Relaxed structures from a DFT study of one Au atom on free-standing monolayer 1T-PtSe2 with one Pt vacancy

They can include metastable forms and reference structures, such as a clean host or a free molecule. Learned potentials proposed many of the starting structures, and made any amorphous part.

A slab (AuPt15Se32, net moment 1 μB), relaxed in r2SCAN+rVV10:
48
Lattice="14.737 0 0 -7.3685 12.7626 0 0 0 17" pbc="T T F"
Se 1.922 1.123 6.244
Se 12.813 1.123 6.246
Se 5.504 1.014 6.313
Se 9.229 1.014 6.313
Se 3.66 4.189 6.325
Se 7.367 4.193 6.308
Se 11.073 4.189 6.325
Se -1.839 7.402 6.292
Se 1.835 7.401 6.293
Se 5.568 7.433 6.293
Se 9.163 7.433 6.291
Se -3.743 10.591 6.289
Se -0.002 10.596 6.299
Se 3.739 10.591 6.29
Se -0.002 4.217 6.356
Se 7.367 12.492 7.346
Pt 5.519 3.14 7.64
Pt 9.214 3.139 7.641
Pt 3.69 6.347 7.611
Pt 7.366 6.329 7.633
Pt 11.042 6.348 7.61
Pt -0.002 6.36 7.645
Pt -1.871 9.536 7.608
Pt 1.867 9.536 7.608
Pt -3.714 12.72 7.623
Pt -0.002 12.716 7.632
Pt 3.71 12.72 7.624
Pt 1.834 3.162 7.697
Pt 12.9 3.162 7.697
Pt 5.521 9.489 7.675
Pt 9.212 9.489 7.674
Se -1.883 11.654 8.939
Se 1.879 11.654 8.939
Se 3.685 2.073 8.987
Se 7.366 2.079 8.958
Se 11.049 2.074 8.988
Se -1.847 5.313 8.988
Se 1.841 5.311 8.989
Se 5.519 5.277 8.953
Se 9.214 5.277 8.953
Se -3.643 8.443 8.958
Se 3.637 8.442 8.961
Se -0.002 8.489 8.954
Se 7.367 8.46 8.951
Se -5.5 11.578 8.964
Se 5.496 11.577 8.966
Se -0.001 2.182 9.115
Au 0.002 3.965 10.756

A slab (AuPt15Se32, net moment 1 μB), relaxed in r2SCAN+rVV10:
48
Lattice="14.737 0 0 -7.3685 12.7626 0 0 0 17" pbc="T T F"
Se 1.897 1.029 6.313
Se 5.543 1.047 6.298
Se 9.201 1.047 6.298
Se 12.847 1.029 6.312
Se 0.004 4.205 6.332
Se 3.672 4.205 6.345
Se 7.372 4.213 6.324
Se 11.073 4.205 6.345
Se -1.846 7.407 6.326
Se 1.853 7.407 6.326
Se 0.004 10.59 6.324
Se 5.557 7.473 6.405
Se 9.186 7.473 6.405
Se -3.759 10.591 6.373
Se 3.766 10.591 6.373
Pt 0.004 6.344 7.646
Pt -1.861 9.536 7.649
Pt 1.868 9.536 7.649
Se 7.373 12.563 7.613
Pt 0.004 12.727 7.635
Pt 1.836 3.133 7.673
Pt 12.908 3.133 7.673
Pt 5.532 3.153 7.651
Pt 9.212 3.153 7.651
Pt 3.684 6.339 7.669
Pt 7.372 6.347 7.703
Pt 11.06 6.34 7.669
Pt -3.668 12.733 7.66
Pt 3.675 12.733 7.66
Pt 5.532 9.513 7.798
Pt 9.213 9.513 7.798
Se 0.004 2.053 8.985
Se 3.701 2.092 8.995
Se 7.372 2.086 8.967
Se 11.044 2.092 8.995
Se -1.823 5.265 8.979
Se 1.83 5.265 8.979
Se 5.523 5.269 8.998
Se 9.221 5.269 8.998
Se -3.598 8.43 9.036
Se 3.605 8.43 9.036
Se 0.004 8.463 8.979
Se -1.845 11.669 8.966
Se 1.852 11.669 8.966
Se 7.372 8.495 9.08
Se -5.399 11.54 9.187
Se 5.407 11.539 9.186
Au 7.373 10.952 10.702

A slab (AuPt15Se32, net moment 1 μB), relaxed in r2SCAN+rVV10:
48
Lattice="14.737 0 0 -7.3685 12.7626 0 0 0 17" pbc="T T F"
Au 7.372 10.491 7.013
Se 1.917 1.129 7.147
Se 12.828 1.129 7.148
Se 5.504 1.021 7.194
Se 9.241 1.021 7.194
Se 0.004 4.241 7.235
Se 3.679 4.206 7.212
Se 7.372 4.197 7.204
Se 11.065 4.206 7.212
Se -1.843 7.403 7.195
Se 1.851 7.403 7.196
Se 5.548 7.398 7.208
Se 9.196 7.398 7.208
Se -3.735 10.591 7.183
Se 0.004 10.597 7.183
Se 3.742 10.591 7.184
Se 7.372 12.699 8.434
Pt 5.525 3.139 8.532
Pt 9.22 3.139 8.532
Pt 3.686 6.338 8.535
Pt 7.372 6.318 8.54
Pt 11.059 6.338 8.534
Pt 0.004 6.367 8.542
Pt -1.857 9.542 8.503
Pt 1.864 9.542 8.504
Pt -3.701 12.723 8.518
Pt 0.004 12.72 8.513
Pt 3.709 12.723 8.518
Pt -1.836 3.186 8.569
Pt 1.843 3.186 8.569
Pt 5.521 9.473 8.567
Pt 9.223 9.474 8.566
Se 7.372 2.072 9.849
Se 0.004 8.505 9.843
Se -1.867 11.664 9.828
Se 1.875 11.664 9.829
Se 3.685 2.079 9.867
Se 11.059 2.079 9.867
Se -1.821 5.302 9.889
Se 1.828 5.301 9.889
Se 5.524 5.264 9.862
Se 9.221 5.264 9.861
Se 7.372 8.436 9.873
Se -3.644 8.465 9.869
Se 3.651 8.465 9.87
Se -5.433 11.562 9.923
Se 5.441 11.562 9.923
Se 0.004 2.272 9.987

A slab (AuPt15Se32, net moment 1 μB), relaxed in r2SCAN+rVV10:
48
Lattice="14.737 0 0 -7.3685 12.7626 0 0 0 17" pbc="T T F"
Se 7.366 12.676 6.766
Se 2.13 1.153 7.03
Se 12.603 1.153 7.029
Se 5.522 1.053 7.245
Se 9.21 1.053 7.245
Se -0.002 4.216 7.199
Se 3.722 4.25 7.253
Se 7.366 4.254 7.315
Se 11.01 4.25 7.252
Se -1.853 7.41 7.302
Se 1.849 7.41 7.302
Se -0.002 10.585 7.295
Se 5.564 7.499 7.422
Se 9.169 7.5 7.422
Se -3.759 10.553 7.375
Se 3.754 10.553 7.374
Pt 1.836 3.124 8.512
Pt 12.897 3.124 8.512
Pt 5.524 3.165 8.613
Pt 9.208 3.165 8.613
Pt -0.002 6.316 8.588
Pt 3.676 6.339 8.645
Pt 11.057 6.339 8.645
Pt -1.852 9.522 8.643
Pt 1.848 9.522 8.643
Pt -3.684 12.725 8.61
Pt -0.002 12.723 8.598
Pt 3.679 12.726 8.609
Pt 7.366 6.36 8.712
Pt -5.47 9.506 8.875
Pt 5.466 9.506 8.874
Au 7.366 11.651 9.015
Se 3.66 2.104 9.905
Se 7.366 2.085 9.928
Se 11.073 2.104 9.904
Se -0.002 2.154 9.879
Se -1.811 5.194 9.9
Se 1.807 5.194 9.9
Se -1.848 11.682 9.924
Se 1.844 11.682 9.924
Se 5.506 5.263 9.981
Se 9.227 5.264 9.981
Se -3.565 8.389 10.049
Se -0.002 8.429 9.955
Se 3.561 8.39 10.049
Se 7.366 8.454 10.121
Se -5.192 11.573 10.234
Se 5.188 11.573 10.234

A slab (AuPt15Se32, net moment 1 μB), relaxed in r2SCAN+rVV10:
48
Lattice="14.737 0 0 -7.3685 12.7626 0 0 0 17" pbc="T T F"
Se 2.001 1.104 6.943
Se 12.733 1.105 6.943
Se 7.366 12.513 6.976
Se 5.5 1.027 7.061
Se 9.233 1.027 7.061
Se -0.002 4.193 7.095
Se 3.69 4.193 7.096
Se 7.366 4.21 7.132
Se 11.043 4.193 7.096
Se -1.847 7.381 7.112
Se 1.843 7.38 7.113
Se -3.752 10.545 7.136
Se 3.748 10.544 7.137
Se -0.002 10.559 7.092
Se 5.566 7.442 7.175
Se 9.165 7.442 7.174
Pt 1.825 3.113 8.424
Pt 5.519 3.13 8.437
Pt 9.214 3.13 8.437
Pt 12.907 3.114 8.424
Pt -0.002 6.311 8.433
Pt -1.859 9.507 8.434
Pt 1.855 9.507 8.433
Pt -3.69 12.689 8.432
Pt -0.002 12.701 8.392
Pt 3.686 12.689 8.431
Pt 3.678 6.322 8.452
Pt 7.366 6.327 8.496
Pt 11.054 6.323 8.451
Pt 5.496 9.481 8.586
Pt 9.238 9.48 8.586
Se 7.367 2.052 9.739
Se -1.841 11.657 9.722
Se 1.838 11.656 9.722
Se 3.668 2.053 9.754
Se 11.064 2.053 9.754
Se -1.83 5.223 9.757
Se 1.825 5.222 9.757
Se 5.51 5.246 9.786
Se 9.222 5.247 9.786
Se -3.602 8.404 9.818
Se -0.001 8.441 9.766
Se 3.594 8.402 9.82
Se -0.003 2.299 9.932
Se 7.367 8.46 9.852
Au 7.367 12.524 9.909
Se -5.156 11.458 10.057
Se 5.153 11.459 10.056

A slab (Pt15Se32), relaxed in r2SCAN+rVV10:
47
Lattice="14.737 0 0 -7.3685 12.7626 0 0 0 17" pbc="T T F"
Se 1.954 1.085 7.089
Se 12.778 1.085 7.089
Se 5.508 1.015 7.208
Se 9.225 1.015 7.209
Se -0.002 4.216 7.161
Se 3.681 4.214 7.202
Se 7.366 4.22 7.211
Se 11.051 4.214 7.203
Se -1.857 7.409 7.176
Se 1.852 7.409 7.176
Se 5.551 7.46 7.249
Se 9.182 7.46 7.249
Se -3.755 10.593 7.202
Se -0.002 10.6 7.19
Se 3.75 10.593 7.202
Se 7.366 12.555 8.397
Pt 1.833 3.138 8.498
Pt 5.522 3.15 8.53
Pt 12.899 3.138 8.499
Pt 9.21 3.15 8.53
Pt -0.002 6.347 8.49
Pt 3.683 6.344 8.525
Pt 11.05 6.344 8.525
Pt -1.872 9.537 8.498
Pt 1.868 9.537 8.498
Pt -3.699 12.722 8.522
Pt -0.002 12.718 8.528
Pt 3.695 12.722 8.522
Pt 7.366 6.349 8.561
Pt 5.541 9.522 8.609
Pt 9.191 9.522 8.61
Se -0.002 2.021 9.759
Se -1.821 5.264 9.828
Se 1.818 5.264 9.828
Se -0.002 8.464 9.828
Se -1.873 11.65 9.843
Se 1.869 11.65 9.843
Se 3.672 2.09 9.85
Se 7.366 2.084 9.853
Se 11.06 2.09 9.851
Se 5.515 5.276 9.863
Se 9.217 5.276 9.864
Se -3.617 8.445 9.88
Se 3.613 8.445 9.879
Se 7.366 8.481 9.89
Se -5.485 11.614 9.911
Se 5.481 11.614 9.911
